Relaxed structures: I4/mcm W5Si3(100) on Fddd TiGe2(111)

2 cells of W5Si3(100) on 4 of TiGe2(111), with [001] along [1-10]; the film is strained by +1.7% and +0.9% in the plane and −0.7% along its normal. The learned potential PET-MAD placed the film on the substrate, for up to three pairs of terminations. DFT then relaxed up to 6 Å on each side of the interface, with the rest of the substrate held and the rest of the film rigid, and the same atoms of each slab alone.

The interface (48 Ge, 36 Si, 24 Ti and 60 W atoms), relaxed in r2SCAN+rVV10:
168
Lattice="4.9729 0 0 0.0858 19.5078 0 0 0 40.32" pbc="T T F"
Ge 1.297 2.634 7.199
Ge 2.562 7.51 7.199
Ge 3.826 12.387 7.199
Ge 0.118 17.264 7.199
Ge 2.732 0.472 7.841
Ge 3.997 5.349 7.841
Ge 0.288 10.226 7.841
Ge 1.553 15.103 7.841
Ti 3.845 2.826 8.264
Ti 0.136 7.703 8.264
Ti 1.401 12.58 8.264
Ti 2.666 17.457 8.264
Ti 1.393 4.829 9.152
Ti 2.658 9.706 9.152
Ti 3.923 14.583 9.152
Ti 0.214 19.46 9.152
Ge 1.385 2.207 9.648
Ge 2.65 7.083 9.648
Ge 3.914 11.96 9.648
Ge 0.206 16.837 9.648
Ge 3.841 4.207 10.452
Ge 0.133 9.084 10.452
Ge 1.398 13.961 10.452
Ge 2.663 18.838 10.452
Ge 3.865 1.59 10.802
Ge 0.157 6.467 10.802
Ge 1.422 11.344 10.802
Ge 2.687 16.221 10.802
Ge 1.351 3.561 11.815
Ge 2.616 8.438 11.815
Ge 3.881 13.315 11.815
Ge 0.172 18.192 11.815
Ti 1.341 0.946 12.098
Ti 2.606 5.823 12.098
Ti 3.871 10.7 12.098
Ti 0.162 15.577 12.098
Ti 0.116 7.75 13.04
Ti 3.84 2.878 13.093
Ti 1.323 12.663 13.065
Ti 2.643 17.526 13.072
Ge 3.79 0.308 13.412
Ge 1.309 10.078 13.409
Ge 2.563 14.944 13.429
Ge 0.079 5.187 13.524
Ge 3.754 12.034 14.305
Ge 0.104 16.878 14.342
Ge 1.339 2.199 14.395
Ge 2.498 7.073 14.426
Ge 2.539 4.535 14.674
Ge 3.815 9.237 14.669
Ge 0.101 14.296 14.7
Ge 1.438 19.095 14.772
Ge 1.217 11.337 15.675
Ge 2.609 16.245 15.735
Ge 3.955 1.5 15.825
Ge 4.955 6.522 15.896
Ti 1.287 8.773 15.919
Ti 3.862 18.487 15.936
Ti 0.159 3.824 16.073
Ti 2.49 13.622 16.051
Ti 3.6 10.692 16.64
Ti 1.393 0.95 17.016
Ge 2.721 3.288 16.998
Ti 2.534 5.816 17.122
Ge 4.838 12.937 17.081
Ti 5.027 15.504 17.065
Ge 1.143 17.839 17.373
Ge 2.699 8.426 18.138
Ge 0.098 9.291 18.235
Ge 0.096 5.592 18.305
Ge 2.567 15.329 18.288
Ge 3.358 18.548 18.404
W 3.834 1.655 18.792
W 1.199 3.193 18.936
W 1.519 12.989 18.996
W 3.918 11.562 19.069
Si 1.293 0.709 19.682
Si 3.639 4.098 19.678
Si 1.517 10.566 19.804
Si 4.052 13.992 19.785
W 1.301 5.137 20.693
W 3.818 9.441 20.662
W 1.44 14.914 20.728
W 3.87 19.264 20.747
Si 0.09 7.304 21.181
Si 2.57 7.293 21.176
Si 0.168 17.084 21.193
Si 2.648 17.082 21.224
W 0.039 2.436 21.381
W 2.526 2.391 21.371
W 0.17 12.168 21.459
W 2.654 12.252 21.502
W 3.789 5.125 22.067
W 1.364 9.471 22.106
W 3.912 14.919 22.126
W 1.377 19.254 22.059
Si 3.8 0.796 23.017
Si 1.32 4.079 22.979
Si 3.844 10.511 22.995
Si 1.361 13.88 23.021
W 1.335 6.616 23.483
W 3.827 7.992 23.484
W 1.392 16.398 23.494
W 3.892 17.761 23.5
W 1.312 1.688 23.995
W 3.799 3.203 23.991
W 1.378 11.435 24.023
W 3.885 12.942 24.026
Si 3.83 5.675 24.529
Si 1.35 8.947 24.544
Si 1.403 18.718 24.532
Si 3.869 15.435 24.557
W 3.804 0.268 25.428
W 1.337 4.614 25.422
W 3.847 10.022 25.428
W 1.38 14.368 25.422
Si 0.084 2.442 26.137
Si 2.571 2.442 26.136
W 0.107 7.318 26.134
W 2.591 7.315 26.136
Si 0.127 12.196 26.137
Si 2.614 12.196 26.136
W 0.15 17.072 26.134
W 2.634 17.069 26.136
W 1.315 0.266 26.844
W 3.827 4.617 26.849
W 1.358 10.019 26.844
W 3.87 14.37 26.849
Si 1.343 5.68 27.735
Si 3.84 8.953 27.733
Si 1.386 15.434 27.735
Si 3.883 18.707 27.733
W 3.811 1.68 28.248
W 3.854 11.434 28.248
W 1.332 3.202 28.253
W 1.375 12.956 28.253
W 3.834 6.64 28.829
W 1.35 7.994 28.826
W 3.877 16.394 28.829
W 1.393 17.748 28.826
Si 1.322 0.779 29.236
Si 3.825 4.1 29.239
Si 1.365 10.533 29.236
Si 3.868 13.854 29.239
W 1.339 5.162 30.195
W 3.846 9.478 30.19
W 1.381 14.915 30.195
W 3.889 19.232 30.19
W 0.086 2.436 30.818
W 2.573 2.439 30.814
W 0.129 12.19 30.818
W 2.616 12.193 30.814
Si 0.105 7.319 31.163
Si 2.59 7.319 31.16
Si 0.148 17.073 31.163
Si 2.633 17.073 31.16
W 3.824 5.068 31.529
W 1.363 9.569 31.529
W 3.867 14.822 31.529
W 1.406 19.323 31.529
Si 3.808 0.629 32.555
Si 1.339 4.242 32.553
Si 3.851 10.383 32.555
Si 1.382 13.996 32.553
W 1.328 1.809 33.178
W 3.817 3.069 33.178
W 1.371 11.563 33.178
W 3.859 12.823 33.178

The strained slab of I4/mcm W5Si3(100) alone (36 Si and 60 W atoms), relaxed in r2SCAN+rVV10:
96
Lattice="4.9729 0 0 0.0858 19.5078 0 0 0 28" pbc="T T F"
W 3.807 1.712 6.992
W 1.325 3.128 6.992
W 3.85 11.465 6.992
W 1.368 12.882 6.992
Si 1.32 0.654 7.484
Si 3.811 4.186 7.484
Si 1.363 10.408 7.484
Si 3.854 13.939 7.484
W 1.336 5.07 8.625
W 3.838 9.525 8.626
W 1.379 14.823 8.625
W 3.881 19.279 8.626
Si 0.101 7.297 8.982
Si 2.587 7.297 8.987
Si 0.143 17.051 8.982
Si 2.63 17.051 8.987
W 0.079 2.42 9.281
W 2.566 2.42 9.288
W 0.122 12.174 9.281
W 2.608 12.174 9.288
W 3.82 5.116 9.93
W 1.354 9.479 9.931
W 3.863 14.87 9.93
W 1.396 19.233 9.931
Si 3.807 0.763 10.887
Si 1.325 4.077 10.884
Si 3.849 10.517 10.887
Si 1.368 13.831 10.884
W 1.338 6.629 11.332
W 3.835 7.966 11.334
W 1.381 16.383 11.332
W 3.878 17.72 11.334
W 1.318 1.655 11.874
W 3.813 3.186 11.874
W 1.361 11.409 11.874
W 3.856 12.94 11.874
Si 3.825 5.663 12.399
Si 1.352 8.932 12.398
Si 3.868 15.417 12.399
Si 1.395 18.686 12.398
W 3.799 0.249 13.292
W 1.332 4.594 13.286
W 3.842 10.002 13.292
W 1.375 14.348 13.286
Si 0.079 2.422 14.002
Si 2.566 2.422 14.001
W 0.102 7.299 13.999
W 2.586 7.295 14
Si 0.122 12.176 14.002
Si 2.609 12.176 14.001
W 2.629 17.049 14
W 0.145 17.053 13.999
W 1.31 0.246 14.709
W 3.822 4.597 14.714
W 1.353 10 14.709
W 3.865 14.351 14.714
Si 1.338 5.66 15.599
Si 3.835 8.933 15.598
Si 1.381 15.414 15.599
Si 3.878 18.687 15.598
W 3.806 1.661 16.112
W 1.327 3.182 16.117
W 3.849 11.415 16.112
W 1.37 12.936 16.117
W 3.829 6.62 16.694
W 1.345 7.974 16.69
W 3.872 16.374 16.694
W 1.388 17.728 16.69
Si 1.317 0.759 17.1
Si 3.82 4.081 17.103
Si 1.36 10.513 17.1
Si 3.863 13.834 17.103
W 1.334 5.142 18.059
W 3.841 9.458 18.054
W 1.377 14.896 18.059
W 3.884 19.212 18.054
W 0.081 2.416 18.682
W 2.568 2.419 18.679
W 0.124 12.17 18.682
W 2.611 12.173 18.679
Si 0.1 7.3 19.027
Si 2.585 7.3 19.024
Si 0.143 17.053 19.027
Si 2.628 17.054 19.024
W 3.819 5.049 19.393
W 1.358 9.549 19.393
W 3.862 14.803 19.393
W 1.401 19.303 19.393
Si 3.803 0.61 20.419
Si 1.334 4.223 20.417
Si 3.846 10.364 20.419
Si 1.377 13.976 20.417
W 1.323 1.789 21.042
W 3.812 3.049 21.042
W 1.366 11.543 21.042
W 3.854 12.803 21.042
